Relaxed structures: R-3m KTbS2(0001) on I41/amd TbAsO4(100)

6 cells of KTbS2(0001) on 2 of TbAsO4(100), with [1-100] along [010]; the film is strained by +4.3% and +1.0% in the plane and −1.7% along its normal. The learned potential PET-MAD placed the film on the substrate, for up to three pairs of terminations. DFT then relaxed up to 6 Å on each side of the interface, with the rest of the substrate held and the rest of the film rigid, and the same atoms of each slab alone.

The interface (24 As, 18 K, 96 O, 36 S and 42 Tb atoms), relaxed in r2SCAN+rVV10:
216
Lattice="0 7.066 0 -12.6374 0 0 0 0 57.6" pbc="T T F"
O -6.731 0.002 7.2
O -0.412 0.002 7.2
O -7.489 3.531 7.2
O -1.171 3.531 7.2
As -7.903 0 8.378
As -1.584 0 8.378
O -9.056 1.259 8.376
O -2.737 1.259 8.376
O -11.481 2.274 8.372
O -5.162 2.274 8.372
As -12.634 3.533 8.376
As -6.316 3.533 8.376
O -11.482 4.794 8.37
O -5.163 4.794 8.37
O -9.056 5.807 8.373
O -2.737 5.807 8.373
Tb -11.143 0 8.528
Tb -4.824 0 8.528
Tb -9.395 3.534 8.53
Tb -3.077 3.534 8.53
O -6.877 0 9.758
O -0.558 0 9.758
O -7.341 3.534 9.758
O -1.022 3.534 9.758
O -9.945 3.537 10.706
O -3.627 3.537 10.706
O -10.594 7.064 10.706
O -4.275 7.064 10.706
As -9.482 0 11.982
Tb -6.334 0.001 11.972
As -3.163 0 11.982
Tb -0.016 0.001 11.972
O -8.394 1.288 11.986
O -2.076 1.288 11.986
O -12.144 2.246 11.987
O -5.825 2.246 11.987
As -11.055 3.533 11.984
Tb -7.882 3.534 11.972
As -4.736 3.533 11.984
Tb -1.563 3.534 11.972
O -12.145 4.819 11.99
O -5.826 4.819 11.99
O -8.392 5.78 11.987
O -2.073 5.78 11.987
O -10.58 0 13.26
O -4.261 0 13.26
O -9.956 3.533 13.26
O -3.637 3.533 13.26
O -6.797 0 14.219
O -0.478 0 14.219
O -7.42 3.533 14.219
O -1.101 3.533 14.219
Tb -11.058 0 15.506
As -7.898 0 15.506
Tb -4.739 0 15.506
As -1.58 0 15.506
O -9 1.287 15.506
O -2.681 1.287 15.506
O -11.536 2.246 15.506
O -5.217 2.246 15.506
Tb -9.478 3.533 15.506
As -6.319 3.533 15.506
Tb -3.159 3.533 15.506
As 0 3.533 15.506
O -11.536 4.82 15.506
O -5.217 4.82 15.506
O -9 5.779 15.506
O -2.681 5.779 15.506
O -6.797 0 16.793
O -0.478 0 16.793
O -7.42 3.533 16.793
O -1.101 3.533 16.793
O -10.58 0 17.752
O -4.261 0 17.752
O -9.956 3.533 17.752
O -3.637 3.533 17.752
As -9.478 0 19.039
Tb -6.319 0 19.039
As -3.159 0 19.039
Tb 0 0 19.039
O -8.377 1.287 19.039
O -2.058 1.287 19.039
O -12.159 2.246 19.039
O -5.841 2.246 19.039
As -11.058 3.533 19.039
Tb -7.898 3.533 19.039
As -4.739 3.533 19.039
Tb -1.58 3.533 19.039
O -12.159 4.82 19.039
O -5.841 4.82 19.039
O -8.377 5.779 19.039
O -2.058 5.779 19.039
O -10.58 0 20.326
O -4.261 0 20.326
O -9.956 3.533 20.326
O -3.637 3.533 20.326
O -6.797 0 21.285
O -0.478 0 21.285
O -7.42 3.533 21.285
O -1.101 3.533 21.285
Tb -11.04 0 22.576
O -8.982 1.284 22.567
O -2.665 1.282 22.569
O -11.554 2.247 22.568
O -5.235 2.245 22.566
Tb -9.496 3.531 22.574
As -6.328 3.53 22.568
Tb -3.178 3.529 22.581
As -0.011 3.531 22.569
O -11.556 4.817 22.577
O -5.236 4.816 22.577
O -8.98 5.778 22.572
O -2.662 5.777 22.574
As -7.889 7.065 22.567
Tb -4.722 7.064 22.573
As -1.571 7.064 22.567
O -0.462 0.005 23.85
O -6.782 0.005 23.851
O -7.433 3.521 23.853
O -1.119 3.521 23.852
O -10.493 0.014 24.808
O -4.183 0.007 24.809
O -10.03 3.512 24.806
O -3.723 3.497 24.821
Tb -7.971 3.535 26.047
Tb -12.568 7.045 26.043
Tb -6.243 7.041 26.044
Tb -1.644 3.532 26.055
As -9.475 0 26.189
O -8.304 1.246 26.244
O -1.991 1.246 26.238
O -12.22 2.263 26.222
As -11.057 3.516 26.18
As -4.735 3.51 26.208
O -12.195 4.786 26.165
O -5.873 4.783 26.19
O -8.338 5.793 26.175
O -2.02 5.792 26.166
As -3.158 7.062 26.185
O -5.91 2.265 26.26
O -10.644 0.024 27.372
O -4.314 0.044 27.38
O -9.902 3.469 27.377
O -3.563 3.48 27.387
K -11.065 1.741 29.534
K -2.961 1.659 29.529
K -6.972 1.69 29.672
S -0.684 2.836 31.312
S -4.908 2.849 31.441
S -9.064 2.853 31.432
S -11.195 6.414 31.423
S -6.989 6.395 31.437
S -2.79 6.401 31.431
Tb -0.673 0.468 32.826
Tb -2.77 4.044 32.811
Tb -11.213 4.053 32.807
Tb -9.109 0.464 32.883
Tb -4.873 0.461 32.894
Tb -6.989 4.046 32.874
S -11.218 1.68 34.289
S -6.993 1.659 34.329
S -2.763 1.674 34.298
S -9.112 5.171 34.312
S -4.872 5.169 34.319
S -0.67 5.167 34.279
K -9.097 2.807 36.418
K -4.885 2.807 36.418
K -0.672 2.807 36.418
K -11.203 6.34 36.418
K -6.991 6.34 36.418
K -2.779 6.34 36.418
S -9.097 0.457 38.543
S -4.885 0.457 38.543
S -0.672 0.457 38.543
S -11.203 3.99 38.543
S -6.991 3.99 38.543
S -2.778 3.99 38.543
Tb -11.203 1.629 39.993
Tb -6.99 1.629 39.993
Tb -2.778 1.629 39.993
Tb -9.097 5.162 39.993
Tb -4.884 5.162 39.993
Tb -0.672 5.162 39.993
S -9.097 2.802 41.443
S -4.885 2.802 41.443
S -0.672 2.802 41.443
S -11.203 6.335 41.443
S -6.991 6.335 41.443
S -2.778 6.335 41.443
K -9.097 0.452 43.569
K -4.885 0.452 43.569
K -0.672 0.452 43.569
K -11.203 3.985 43.569
K -6.991 3.985 43.569
K -2.779 3.985 43.569
S -11.204 1.591 45.676
S -6.992 1.591 45.676
S -2.779 1.591 45.676
S -9.098 5.166 45.676
S -4.885 5.166 45.676
S -0.673 5.166 45.676
Tb -9.099 2.8 47.09
Tb -4.887 2.8 47.09
Tb -0.674 2.8 47.09
Tb -11.205 6.285 47.144
Tb -6.993 6.285 47.144
Tb -2.78 6.285 47.144
S -11.203 3.932 48.529
S -6.991 3.932 48.529
S -2.779 3.932 48.529
S -9.097 0.432 48.578
S -4.885 0.432 48.578
S -0.672 0.432 48.578
K -11.203 1.592 50.376
K -6.99 1.592 50.376
K -2.778 1.592 50.376

The slab of I41/amd TbAsO4(100) alone (24 As, 96 O and 24 Tb atoms), relaxed in r2SCAN+rVV10:
144
Lattice="0 7.066 0 -12.6374 0 0 0 0 33.6" pbc="T T F"
O -6.731 0.002 6.728
O -0.412 0.002 6.728
O -7.489 3.531 6.728
O -1.171 3.531 6.728
As -7.903 0 7.906
As -1.584 0 7.906
O -9.056 1.259 7.903
O -2.737 1.259 7.903
O -11.481 2.274 7.9
O -5.162 2.274 7.9
As -12.634 3.533 7.904
As -6.316 3.533 7.904
O -11.482 4.794 7.897
O -5.163 4.794 7.897
O -9.056 5.807 7.901
O -2.737 5.807 7.901
Tb -11.143 0 8.055
Tb -4.824 0 8.055
Tb -9.395 3.534 8.058
Tb -3.077 3.534 8.058
O -6.877 0 9.286
O -0.558 0 9.286
O -7.341 3.534 9.285
O -1.022 3.534 9.285
O -9.945 3.537 10.233
O -3.627 3.537 10.233
O -10.594 7.064 10.234
O -4.275 7.064 10.234
As -9.482 0 11.51
Tb -6.334 0.001 11.5
As -3.163 0 11.51
Tb -0.016 0.001 11.5
O -8.394 1.288 11.513
O -2.076 1.288 11.513
O -12.144 2.246 11.514
O -5.825 2.246 11.514
As -11.055 3.533 11.511
Tb -7.882 3.534 11.499
As -4.736 3.533 11.511
Tb -1.563 3.534 11.499
O -12.145 4.819 11.517
O -5.826 4.819 11.517
O -8.392 5.78 11.515
O -2.073 5.78 11.515
O -10.58 0 12.788
O -4.261 0 12.788
O -9.956 3.533 12.788
O -3.637 3.533 12.788
O -6.797 0 13.747
O -0.478 0 13.747
O -7.42 3.533 13.747
O -1.101 3.533 13.747
Tb -11.058 0 15.034
As -7.898 0 15.034
Tb -4.739 0 15.034
As -1.58 0 15.034
O -9 1.287 15.034
O -2.681 1.287 15.034
O -11.536 2.246 15.034
O -5.217 2.246 15.034
Tb -9.478 3.533 15.034
As -6.319 3.533 15.034
Tb -3.159 3.533 15.034
As 0 3.533 15.034
O -11.536 4.82 15.034
O -5.217 4.82 15.034
O -9 5.779 15.034
O -2.681 5.779 15.034
O -6.797 0 16.321
O -0.478 0 16.321
O -7.42 3.533 16.321
O -1.101 3.533 16.321
O -10.58 0 17.28
O -4.261 0 17.28
O -9.956 3.533 17.28
O -3.637 3.533 17.28
As -9.478 0 18.567
Tb -6.319 0 18.567
As -3.159 0 18.567
Tb 0 0 18.567
O -8.377 1.287 18.567
O -2.058 1.287 18.567
O -12.159 2.246 18.567
O -5.841 2.246 18.567
As -11.058 3.533 18.567
Tb -7.898 3.533 18.567
As -4.739 3.533 18.567
Tb -1.58 3.533 18.567
O -12.159 4.82 18.567
O -5.841 4.82 18.567
O -8.377 5.779 18.567
O -2.058 5.779 18.567
O -10.58 0 19.854
O -4.261 0 19.854
O -9.956 3.533 19.854
O -3.637 3.533 19.854
O -6.797 0 20.813
O -0.478 0 20.813
O -7.42 3.533 20.813
O -1.101 3.533 20.813
Tb -11.04 0 22.102
As -7.89 0 22.092
Tb -4.721 0 22.102
As -1.571 0 22.092
O -8.98 1.286 22.092
O -2.661 1.286 22.092
O -11.556 2.247 22.092
O -5.237 2.247 22.092
Tb -9.495 3.533 22.102
As -6.326 3.533 22.092
Tb -3.177 3.533 22.102
As -0.008 3.533 22.092
O -11.555 4.819 22.091
O -5.237 4.819 22.091
O -8.98 5.78 22.091
O -2.661 5.78 22.091
O -7.436 3.533 23.371
O -1.117 3.533 23.371
O -6.78 7.065 23.371
O -0.462 7.065 23.371
O -10.04 3.532 24.326
O -3.721 3.532 24.326
O -10.495 7.064 24.326
O -4.176 7.064 24.326
Tb -7.971 3.531 25.563
Tb -1.653 3.531 25.563
Tb -12.563 7.064 25.564
Tb -6.244 7.064 25.564
O -8.324 1.257 25.714
O -2.005 1.257 25.714
O -12.21 2.272 25.714
O -5.892 2.272 25.714
As -11.057 3.531 25.709
As -4.738 3.531 25.709
O -12.21 4.79 25.716
O -5.892 4.79 25.716
O -8.324 5.805 25.715
O -2.005 5.805 25.715
As -9.478 7.064 25.709
As -3.159 7.064 25.709
O -9.891 3.53 26.891
O -3.572 3.53 26.891
O -10.643 7.064 26.892
O -4.324 7.064 26.892

The strained slab of R-3m KTbS2(0001) alone (18 K, 36 S and 18 Tb atoms), relaxed in r2SCAN+rVV10:
72
Lattice="0 7.066 0 -12.6374 0 0 0 0 34.56" pbc="T T F"
K -11.202 1.658 6.904
K -6.989 1.657 6.903
K -2.776 1.658 6.904
S -9.096 2.823 8.671
S -4.883 2.823 8.671
S -0.67 2.823 8.672
S -11.202 6.382 8.72
S -6.989 6.382 8.72
S -2.777 6.382 8.72
Tb -11.201 4.029 10.12
Tb -6.989 4.028 10.12
Tb -2.776 4.029 10.12
Tb -9.095 0.443 10.163
Tb -4.883 0.443 10.163
Tb -0.67 0.443 10.163
S -11.202 1.655 11.59
S -6.989 1.655 11.59
S -2.777 1.655 11.59
S -9.096 5.147 11.585
S -4.883 5.146 11.585
S -0.671 5.147 11.585
K -9.096 2.792 13.704
K -4.884 2.792 13.704
K -0.672 2.792 13.704
K -11.203 6.325 13.704
K -6.99 6.325 13.704
K -2.778 6.325 13.704
S -9.096 0.442 15.83
S -4.884 0.442 15.83
S -0.671 0.442 15.83
S -11.203 3.975 15.83
S -6.99 3.975 15.83
S -2.778 3.975 15.83
Tb -11.202 1.615 17.279
Tb -6.99 1.615 17.279
Tb -2.777 1.615 17.279
Tb -9.096 5.148 17.279
Tb -4.883 5.148 17.279
Tb -0.671 5.148 17.279
S -9.096 2.787 18.73
S -4.884 2.787 18.73
S -0.671 2.787 18.73
S -11.203 6.32 18.73
S -6.99 6.32 18.73
S -2.777 6.32 18.73
K -9.096 0.437 20.855
K -4.884 0.437 20.855
K -0.672 0.437 20.855
K -11.203 3.97 20.855
K -6.99 3.97 20.855
K -2.778 3.97 20.855
S -11.203 1.577 22.963
S -6.991 1.577 22.963
S -2.778 1.577 22.963
S -9.097 5.151 22.963
S -4.885 5.151 22.963
S -0.672 5.151 22.963
Tb -9.098 2.785 24.377
Tb -4.886 2.785 24.377
Tb -0.674 2.785 24.377
Tb -11.204 6.271 24.431
Tb -6.992 6.271 24.431
Tb -2.779 6.271 24.431
S -11.203 3.917 25.816
S -6.99 3.917 25.816
S -2.778 3.917 25.816
S -9.096 0.417 25.864
S -4.884 0.417 25.864
S -0.671 0.417 25.864
K -11.202 1.577 27.663
K -6.99 1.577 27.663
K -2.777 1.577 27.663
